Relaxed surfaces of HfW2N4 (Pmc21)

Miller indices refer to the conventional cell with roughly a = 5.5 Å, b = 5.8 Å, c = 5.0 Å. A slab's termination, or an adsorbate's site, needn't be the most stable one. Unless it was free, the lattice is the bulk crystal's, which may come from another functional.

A (100) slab (4 Hf, 16 N and 8 W atoms), relaxed in r2SCAN:
28
Lattice="5.0178 0 0 0 5.7408 0 0 0 25.9694" pbc="T T F"
Hf 3.746 0.684 7.864
N 4.581 2.111 8.937
N 4.601 5.016 8.948
N 2.114 0.676 8.971
N 2.09 3.551 9.041
W 0.45 0.701 10.25
W 0.418 3.558 10.192
W 2.892 2.152 10.272
W 2.921 4.944 10.265
N 4.588 2.137 11.469
N 2.034 3.546 11.518
N 2.11 0.628 11.578
N 4.625 5.048 11.555
Hf 3.771 0.946 12.981
Hf 1.263 4.795 12.989
N 2.116 0.693 14.414
N 4.619 5.113 14.392
N 4.543 2.195 14.451
N 2.079 3.604 14.5
W 0.412 0.797 15.704
W 0.383 3.589 15.698
W 2.959 5.04 15.72
W 2.927 2.183 15.778
N 4.599 2.19 16.928
N 2.092 0.725 17.022
N 2.072 3.63 17.032
N 4.623 5.065 16.998
Hf 1.237 5.056 18.105

A (100) slab (4 Hf, 16 N and 8 W atoms), relaxed in r2SCAN with the first 14 atoms held:
28
Lattice="5.0178 0 0 0 5.7408 0 0 0 24.5488" pbc="T T F"
N 2.118 0.653 10.144
N 4.569 2.164 10.071
N 2.06 3.577 10.071
N 4.627 5.088 10.144
Hf 3.782 0.943 11.564
Hf 1.273 4.798 11.564
N 2.118 0.653 12.985
N 4.627 5.088 12.985
N 4.569 2.164 13.057
N 2.06 3.577 13.057
W 0.438 0.745 14.306
W 2.899 2.152 14.306
W 0.39 3.589 14.306
W 2.947 4.996 14.306
N 2.189 0.7 7.679
N 4.661 2.148 7.657
N 2.152 3.593 7.657
N 4.698 5.04 7.679
W 0.447 0.74 8.753
W 2.918 2.164 8.78
W 0.409 3.576 8.78
W 2.956 5.001 8.753
N 2.107 0.651 15.644
N 4.591 2.193 15.597
N 2.082 3.547 15.597
N 4.615 5.09 15.644
Hf 3.755 0.928 16.922
Hf 1.246 4.812 16.922

A (102) slab (10 Hf, 40 N and 20 W atoms), relaxed in r2SCAN with the first 22 atoms held:
70
Lattice="5.7408 0 0 0 12.0626 0 0 0 26.3846" pbc="T T F"
W 0.745 5.807 11.085
W 4.996 11.839 11.085
N 2.164 1.586 12.04
N 3.577 7.618 12.04
N 5.088 1.677 12.063
N 0.653 7.708 12.063
Hf 4.798 3.66 12.985
Hf 0.943 9.692 12.985
N 3.577 5.345 13.079
N 2.164 11.377 13.079
N 0.653 5.304 13.163
N 5.088 11.335 13.163
W 3.589 0.8 13.323
W 2.152 6.831 13.323
W 0.745 0.82 13.367
W 4.996 6.851 13.367
N 3.577 2.63 14.322
N 0.653 2.72 14.345
N 2.164 8.661 14.322
N 5.088 8.752 14.345
Hf 0.943 4.704 15.267
Hf 4.798 10.735 15.267
N 0.749 5.63 7.644
N 4.992 11.662 7.644
N 3.678 3.406 8.246
N 2.063 9.437 8.246
Hf 4.853 1.535 8.437
Hf 0.887 7.566 8.437
N 0.657 3.149 8.679
N 5.083 9.181 8.679
W 2.18 4.683 8.769
W 5.072 4.742 8.811
W 3.561 10.714 8.769
W 0.668 10.773 8.811
N 3.559 0.543 9.731
N 2.182 6.575 9.731
N 0.65 0.602 9.78
N 5.091 6.633 9.78
Hf 0.919 2.625 10.707
Hf 4.822 8.657 10.707
N 2.174 4.3 10.765
N 3.567 10.331 10.765
N 5.083 4.258 10.871
N 0.658 10.289 10.871
W 3.593 5.788 11.022
W 2.148 11.819 11.022
N 3.584 0.384 15.374
N 2.156 6.415 15.374
N 0.664 0.36 15.489
N 5.077 6.391 15.489
W 2.166 1.858 15.62
W 4.999 1.887 15.626
W 0.742 7.918 15.626
W 3.575 7.889 15.62
N 5.077 3.82 16.461
N 0.663 9.851 16.461
N 2.199 3.736 16.632
N 3.542 9.767 16.632
Hf 4.914 5.954 17.614
Hf 0.827 11.986 17.614
N 5.098 1.463 17.739
N 0.643 7.494 17.739
N 2.173 1.493 17.79
W 3.693 2.992 17.819
N 3.568 7.524 17.79
W 2.048 9.023 17.819
W 0.695 3.033 17.855
W 5.046 9.064 17.855
N 4.924 4.178 18.865
N 0.817 10.209 18.865

A (110) slab (6 Hf, 24 N and 12 W atoms), relaxed in r2SCAN:
42
Lattice="5.0178 0 0 0 7.9397 0 0 0 25.8879" pbc="T T F"
N 1.967 3.629 7.487
W 2.986 5.239 7.729
N 2.297 7.07 7.654
N 4.692 6.112 8.399
Hf 3.784 0.282 8.47
N 4.54 2.243 8.464
W 0.327 4.171 8.541
W 2.894 3.103 9.475
N 2.101 5.008 9.506
N 2.132 1.117 9.557
Hf 1.281 6.893 9.573
W 0.435 2.053 10.428
N 4.579 3.936 10.383
N 4.602 0.141 10.473
W 2.926 1.002 11.491
N 2.102 2.914 11.464
N 2.039 7.067 11.559
Hf 3.755 4.105 12.305
N 4.613 1.973 12.36
N 4.546 6.016 12.517
W 0.368 7.911 12.451
N 2.037 0.838 13.371
W 2.877 6.882 13.437
N 2.104 4.881 13.528
Hf 1.246 2.748 13.583
N 4.548 7.726 14.329
N 4.611 3.939 14.424
W 0.417 5.851 14.397
N 2.094 6.713 15.415
N 2.07 2.917 15.505
W 2.944 4.8 15.46
N 4.641 5.737 16.331
Hf 3.789 7.9 16.315
N 4.61 1.845 16.382
W 0.385 3.751 16.413
W 2.836 2.682 17.347
N 2.031 4.611 17.424
Hf 1.275 6.572 17.418
N 2.183 0.741 17.489
W 0.477 1.615 18.159
N 4.806 7.723 18.234
N 4.476 3.224 18.401

A (121) slab (10 Hf, 40 N and 20 W atoms), relaxed in r2SCAN with the first 23 atoms held:
70
Lattice="7.4337 0 0 -0.6596 9.3692 0 0 0 26.3596" pbc="T T F"
N 7.052 4.642 11.06
Hf 6.575 6.871 11.351
N 7.295 0.916 12.037
N 3.262 5.495 12.051
N 4.942 7.956 12.054
N 1.569 3.232 12.153
W 5.774 1.934 13.043
W 1.76 6.663 13.042
W 3.453 9.006 13.043
W 0.034 4.31 13.086
N 5.359 3.979 13.226
Hf 1.494 1.326 13.263
N 3.665 1.716 13.328
N -0.289 6.364 13.289
N 1.405 8.692 13.272
Hf 3.188 3.945 13.62
N -0.125 2.569 14.319
N 1.555 5.031 14.323
N 3.248 7.36 14.305
N 5.615 0.306 14.421
W 5.806 3.738 15.311
W 0.066 6.081 15.312
W 1.727 8.378 15.311
N 6.481 7.188 7.383
N 1.029 9.244 7.842
N -0.09 2.68 8.502
W 5.188 7.64 8.544
N 5.534 0.361 8.643
W 0.128 0.787 8.609
W 1.805 3.242 8.583
W 3.39 5.477 8.646
Hf 0.76 7.341 8.607
N 1.409 5.224 8.687
N 3.032 7.538 8.722
Hf 3.332 0.491 8.989
N 1.656 1.572 9.803
N 3.29 3.821 9.773
N 6.684 8.376 9.828
N 4.953 6.116 9.908
W 5.83 0.208 10.771
W 0.082 2.563 10.764
W 1.689 4.872 10.79
W 3.413 7.249 10.822
N 5.466 2.245 10.972
N 1.316 6.905 10.965
N 3.121 9.281 10.975
Hf 4.9 4.253 11.053
W 4.058 1.383 15.382
N 1.95 1.065 15.519
N 5.464 5.756 15.543
Hf 4.943 7.761 15.489
N 3.726 3.482 15.573
N -0.351 8.147 15.614
Hf 7.197 1.025 15.898
N -0.133 4.352 16.566
N 3.238 9.038 16.59
N 5.554 2.141 16.674
N 1.563 6.695 16.68
W 4.066 3.324 17.477
W 2.313 0.783 17.63
W 5.774 5.472 17.555
N 5.331 7.497 17.671
W 0.049 7.791 17.673
N 0.424 0.475 17.751
Hf 1.354 4.791 17.844
Hf 3.208 7.403 17.948
N 3.662 5.209 17.989
N 2.37 2.662 18.275
N -0.098 5.943 18.737
N 1.717 8.522 18.791
